Relaxed structures: P6/mmm LaZn5(0001) on Fm-3m Cu(111)

3 cells of LaZn5(0001) on 13 of Cu(111), with [01-10] along [3-41]; the film is strained by −2.9% and −2.9% in the plane and +2.5% along its normal. The learned potential PET-MAD placed the film on the substrate, for up to three pairs of terminations. DFT then relaxed up to 6 Å on each side of the interface, with the rest of the substrate held and the rest of the film rigid, and the same atoms of each slab alone.

The interface (78 Cu, 9 La and 45 Zn atoms), relaxed in r2SCAN+rVV10:
132
Lattice="-2.5239 8.7432 0 -6.3098 -6.5574 0 0 0 36" pbc="T T F"
Cu -6.309 -3.648 6.555
Cu -3.785 -3.648 6.555
Cu -7.571 -1.462 6.555
Cu -5.047 -1.462 6.555
Cu -2.523 -1.462 6.555
Cu -6.309 0.724 6.555
Cu -3.785 0.724 6.555
Cu -1.261 0.724 6.555
Cu -7.571 2.909 6.555
Cu -5.047 2.909 6.555
Cu -2.523 2.909 6.555
Cu -3.785 5.095 6.555
Cu -2.523 7.281 6.555
Cu -6.31 -5.106 8.582
Cu -5.048 -2.92 8.582
Cu -6.31 -0.734 8.582
Cu -3.786 -0.734 8.582
Cu -1.262 -0.734 8.582
Cu -7.572 1.452 8.582
Cu -5.048 1.452 8.582
Cu -2.524 1.452 8.582
Cu -6.31 3.638 8.582
Cu -3.786 3.638 8.582
Cu -1.262 3.638 8.582
Cu -5.048 5.823 8.582
Cu -2.524 5.823 8.582
Cu -5.043 -4.369 10.615
Cu -6.305 -2.184 10.615
Cu -3.781 -2.184 10.615
Cu -7.567 0.002 10.615
Cu -5.043 0.002 10.615
Cu -2.519 0.002 10.615
Cu -8.829 2.188 10.615
Cu -6.305 2.188 10.615
Cu -3.781 2.188 10.615
Cu -1.257 2.188 10.615
Cu -5.043 4.374 10.615
Cu -2.519 4.374 10.615
Cu -3.781 6.559 10.615
Cu -7.582 -1.452 12.649
Cu -5.038 -1.45 12.645
Cu -6.315 0.75 12.646
Cu -6.307 -3.621 12.666
Cu -3.781 -3.636 12.692
Cu -2.517 -1.454 12.661
Cu -3.797 0.735 12.674
Cu -1.264 0.741 12.662
Cu -7.572 2.936 12.657
Cu -5.048 2.927 12.688
Cu -2.538 2.92 12.659
Cu -3.791 5.105 12.686
Cu -2.523 7.287 12.677
Cu -6.303 -0.706 14.628
Cu -6.315 -5.046 14.693
Cu -5.02 -2.861 14.723
Cu -3.752 -0.735 14.703
Cu -1.234 -0.698 14.701
Cu -7.559 1.529 14.698
Cu -5.082 1.478 14.725
Cu -2.539 1.463 14.7
Cu -1.303 3.654 14.687
Cu -2.507 5.817 14.732
Cu -6.307 3.66 14.758
Cu -3.775 3.672 14.761
Cu -5.042 5.869 14.756
Cu -6.432 -2.156 16.638
Cu -7.493 0.115 16.64
Cu -5.108 -4.292 16.724
Cu -5.013 -0.083 16.663
Cu -3.825 2.154 16.727
Cu -1.362 2.236 16.744
Cu -3.707 6.629 16.725
Cu -6.268 -6.45 16.76
Cu -2.509 -0.039 16.769
Cu -5.051 4.42 16.771
Cu -3.756 -2.167 17.024
Cu -6.318 2.255 17.007
Cu -2.562 4.396 17.081
Zn -6.449 -4.711 18.788
Zn -5.657 -1.984 18.824
Zn -1.011 -0.689 18.792
Zn -5.461 0.636 18.837
Zn -2.735 1.301 18.793
Zn -4.63 3.055 18.837
Zn -4.083 5.541 18.845
Zn -3.999 -3.952 18.853
Zn -7.885 -0.471 18.854
Zn -5.483 -3.545 20.931
Zn -6.336 -0.626 20.936
Zn -1.293 0.831 20.913
Zn -4.244 1.577 20.939
Zn -3 6.641 20.943
La -3.393 -1.337 20.961
La -7.206 2.279 20.951
La -2.116 3.732 20.954
Zn -5.078 4.469 20.981
Zn -6.55 -4.636 23.067
Zn -4.031 -3.904 23.074
Zn -5.916 -2.082 23.067
Zn -0.875 -0.626 23.067
Zn -7.814 -0.267 23.067
Zn -5.296 0.47 23.072
Zn -2.764 1.196 23.063
Zn -4.66 3.012 23.078
Zn -4.025 5.565 23.082
Zn -5.499 -3.542 25.21
La -3.397 -1.355 25.209
Zn -6.344 -0.629 25.21
Zn -1.296 0.828 25.21
Zn -4.237 1.558 25.21
La -7.183 2.288 25.209
La -2.135 3.746 25.209
Zn -5.082 4.471 25.21
Zn -2.975 6.659 25.21
Zn -6.554 -4.634 27.359
Zn -4.03 -3.909 27.362
Zn -5.926 -2.084 27.362
Zn -0.878 -0.627 27.362
Zn -7.816 -0.266 27.362
Zn -5.292 0.467 27.359
Zn -2.768 1.191 27.362
Zn -4.664 3.016 27.362
Zn -4.03 5.567 27.359
Zn -5.498 -3.542 29.5
La -3.396 -1.354 29.527
Zn -6.34 -0.623 29.501
Zn -1.292 0.834 29.501
Zn -4.236 1.558 29.5
La -7.182 2.289 29.527
La -2.135 3.746 29.527
Zn -5.078 4.477 29.501
Zn -2.974 6.658 29.5

The strained slab of P6/mmm LaZn5(0001) alone (9 La and 45 Zn atoms), relaxed in r2SCAN+rVV10:
54
Lattice="-2.5239 8.7432 0 -6.3098 -6.5574 0 0 0 24" pbc="T T F"
Zn -4.029 -3.908 6.544
Zn -7.815 -0.264 6.545
Zn -2.767 1.192 6.543
Zn -6.554 -4.635 6.567
Zn -5.924 -2.087 6.566
Zn -0.875 -0.629 6.566
Zn -5.292 0.466 6.566
Zn -4.662 3.014 6.567
Zn -4.029 5.565 6.566
La -3.397 -1.358 8.742
La -7.182 2.285 8.744
La -2.136 3.741 8.744
Zn -5.502 -3.543 8.8
Zn -6.34 -0.63 8.799
Zn -1.29 0.827 8.8
Zn -4.24 1.557 8.8
Zn -5.077 4.471 8.8
Zn -2.978 6.657 8.8
Zn -6.551 -4.637 10.942
Zn -4.026 -3.908 10.946
Zn -5.919 -2.087 10.941
Zn -0.871 -0.63 10.941
Zn -7.812 -0.265 10.945
Zn -5.289 0.464 10.941
Zn -2.764 1.192 10.945
Zn -4.657 3.013 10.941
Zn -4.027 5.564 10.942
Zn -5.496 -3.544 13.085
La -3.394 -1.357 13.085
Zn -6.341 -0.632 13.085
Zn -1.293 0.826 13.085
Zn -4.234 1.556 13.085
La -7.18 2.286 13.085
La -2.132 3.743 13.085
Zn -5.079 4.469 13.085
Zn -2.972 6.656 13.085
Zn -6.551 -4.636 15.234
Zn -4.027 -3.911 15.238
Zn -5.923 -2.087 15.237
Zn -0.875 -0.629 15.237
Zn -7.813 -0.268 15.238
Zn -5.289 0.464 15.234
Zn -2.765 1.189 15.238
Zn -4.661 3.014 15.237
Zn -4.027 5.565 15.234
Zn -5.496 -3.545 17.376
La -3.394 -1.356 17.402
Zn -6.338 -0.626 17.377
Zn -1.29 0.832 17.377
Zn -4.234 1.556 17.376
La -7.18 2.287 17.402
La -2.132 3.744 17.402
Zn -5.075 4.474 17.377
Zn -2.972 6.656 17.376

The interface (78 Cu, 9 La and 45 Zn atoms), relaxed in r2SCAN+rVV10:
132
Lattice="-2.5239 8.7432 0 -6.3098 -6.5574 0 0 0 38.4" pbc="T T F"
Cu -6.309 -3.648 7.612
Cu -3.785 -3.648 7.612
Cu -7.571 -1.462 7.612
Cu -5.047 -1.462 7.612
Cu -2.523 -1.462 7.612
Cu -6.309 0.724 7.612
Cu -3.785 0.724 7.612
Cu -1.261 0.724 7.612
Cu -7.571 2.909 7.612
Cu -5.047 2.909 7.612
Cu -2.523 2.909 7.612
Cu -3.785 5.095 7.612
Cu -2.523 7.281 7.612
Cu -6.31 -5.106 9.64
Cu -5.048 -2.92 9.64
Cu -6.31 -0.734 9.64
Cu -3.786 -0.734 9.64
Cu -1.262 -0.734 9.64
Cu -7.572 1.452 9.64
Cu -5.048 1.452 9.64
Cu -2.524 1.452 9.64
Cu -6.31 3.638 9.64
Cu -3.786 3.638 9.64
Cu -1.262 3.638 9.64
Cu -5.048 5.823 9.64
Cu -2.524 5.823 9.64
Cu -5.043 -4.369 11.672
Cu -6.305 -2.184 11.672
Cu -3.781 -2.184 11.672
Cu -7.567 0.002 11.672
Cu -5.043 0.002 11.672
Cu -2.519 0.002 11.672
Cu -8.829 2.188 11.672
Cu -6.305 2.188 11.672
Cu -3.781 2.188 11.672
Cu -1.257 2.188 11.672
Cu -5.043 4.374 11.672
Cu -2.519 4.374 11.672
Cu -3.781 6.559 11.672
Cu -6.306 -3.619 13.708
Cu -3.787 -3.624 13.728
Cu -7.57 -1.453 13.729
Cu -2.541 -1.451 13.711
Cu -5.05 -1.446 13.726
Cu -6.302 0.729 13.708
Cu -3.791 0.734 13.729
Cu -1.265 0.739 13.715
Cu -7.573 2.929 13.707
Cu -5.045 2.936 13.736
Cu -2.534 2.917 13.741
Cu -3.778 5.1 13.738
Cu -2.524 7.292 13.709
Cu -6.334 -5.032 15.716
Cu -1.294 -0.743 15.717
Cu -7.539 1.484 15.708
Cu -5.054 -2.873 15.788
Cu -6.305 -0.708 15.782
Cu -3.803 -0.714 15.797
Cu -2.548 1.445 15.789
Cu -5.063 1.502 15.764
Cu -1.271 3.648 15.773
Cu -6.337 3.707 15.773
Cu -3.788 3.666 15.841
Cu -5.031 5.854 15.769
Cu -2.491 5.855 15.774
Cu -0.012 0.029 17.564
Cu -5.208 -4.306 17.85
Cu -6.356 -2.142 17.844
Cu -7.466 0.144 17.842
Cu -5.022 0.072 17.826
Cu -6.358 2.359 17.838
Cu -5.063 4.441 17.849
Cu -3.64 6.542 17.848
Cu -3.773 -2.222 17.853
Cu -2.492 -0.136 17.87
Cu -1.375 2.107 17.873
Cu -3.828 2.166 17.864
Cu -2.461 4.396 17.851
Zn -7.078 -3.506 19.99
Zn -2.162 -2.091 19.993
Zn -2.921 0.89 19.995
Zn -5.805 1.468 19.986
Zn -6.626 4.469 19.98
Zn -1.697 5.829 19.993
La -6.264 -6.486 20.3
La -5.018 -1.369 20.422
La -3.761 3.727 20.429
Zn -2.474 -0.639 22.245
Zn -6.915 0.446 22.249
Zn -1.844 1.896 22.25
Zn -6.289 2.987 22.244
Zn -5.645 -3.945 22.254
Zn -3.126 -3.193 22.274
Zn -7.54 -2.108 22.273
Zn -4.381 1.174 22.283
Zn -3.12 6.291 22.259
La -6.274 -6.479 24.381
Zn -4.177 -4.293 24.417
Zn -7.115 -3.571 24.42
Zn -2.065 -2.105 24.417
La -5.014 -1.378 24.403
Zn -7.96 -0.645 24.421
Zn -2.908 0.806 24.419
Zn -5.856 1.539 24.418
La -3.751 3.722 24.402
Zn -5.646 -3.929 26.566
Zn -3.12 -3.201 26.564
Zn -7.534 -2.106 26.565
Zn -2.486 -0.649 26.565
Zn -6.906 0.442 26.564
Zn -4.384 1.171 26.566
Zn -1.858 1.899 26.564
Zn -6.272 2.994 26.565
Zn -3.122 6.271 26.566
La -6.276 -6.478 28.714
Zn -4.174 -4.293 28.676
Zn -7.118 -3.563 28.676
Zn -2.07 -2.106 28.676
La -5.014 -1.377 28.714
Zn -7.96 -0.65 28.676
Zn -2.912 0.807 28.676
Zn -5.856 1.537 28.676
La -3.752 3.723 28.714
Zn -5.646 -3.927 30.913
Zn -3.122 -3.201 30.913
Zn -7.537 -2.107 30.912
Zn -2.489 -0.65 30.912
Zn -6.908 0.442 30.913
Zn -4.384 1.173 30.913
Zn -1.86 1.899 30.913
Zn -6.275 2.993 30.912
Zn -3.122 6.273 30.913

The strained slab of P6/mmm LaZn5(0001) alone (9 La and 45 Zn atoms), relaxed in r2SCAN+rVV10:
54
Lattice="-2.5239 8.7432 0 -6.3098 -6.5574 0 0 0 24" pbc="T T F"
La -6.273 -6.482 6.61
Zn -4.168 -4.296 6.576
Zn -7.115 -3.567 6.576
Zn -2.067 -2.11 6.576
La -5.011 -1.381 6.61
Zn -7.954 -0.653 6.576
Zn -2.906 0.804 6.576
Zn -5.853 1.533 6.576
La -3.749 3.719 6.61
Zn -5.641 -3.932 8.768
Zn -3.118 -3.203 8.758
Zn -7.534 -2.11 8.757
Zn -2.486 -0.653 8.757
Zn -6.904 0.44 8.758
Zn -4.379 1.169 8.768
Zn -1.856 1.897 8.758
Zn -6.272 2.99 8.757
Zn -3.118 6.269 8.768
La -6.272 -6.482 10.88
Zn -4.176 -4.294 10.909
Zn -7.107 -3.569 10.908
Zn -2.059 -2.111 10.908
La -5.011 -1.382 10.88
Zn -7.962 -0.651 10.909
Zn -2.914 0.806 10.909
Zn -5.845 1.531 10.908
La -3.749 3.719 10.88
Zn -3.117 -3.204 13.049
Zn -7.531 -2.109 13.049
Zn -2.483 -0.652 13.049
Zn -6.903 0.439 13.049
Zn -1.855 1.896 13.049
Zn -6.269 2.991 13.049
Zn -5.643 -3.932 13.05
Zn -4.381 1.168 13.05
Zn -3.119 6.268 13.05
La -6.273 -6.48 15.198
Zn -4.171 -4.296 15.161
Zn -7.115 -3.566 15.16
Zn -2.068 -2.109 15.16
La -5.011 -1.38 15.198
Zn -7.957 -0.653 15.161
Zn -2.91 0.804 15.161
Zn -5.853 1.534 15.16
La -3.749 3.72 15.198
Zn -5.643 -3.93 17.398
Zn -3.119 -3.204 17.398
Zn -7.534 -2.11 17.396
Zn -2.486 -0.653 17.396
Zn -6.905 0.439 17.398
Zn -4.381 1.17 17.398
Zn -1.857 1.896 17.398
Zn -6.272 2.99 17.396
Zn -3.119 6.27 17.398
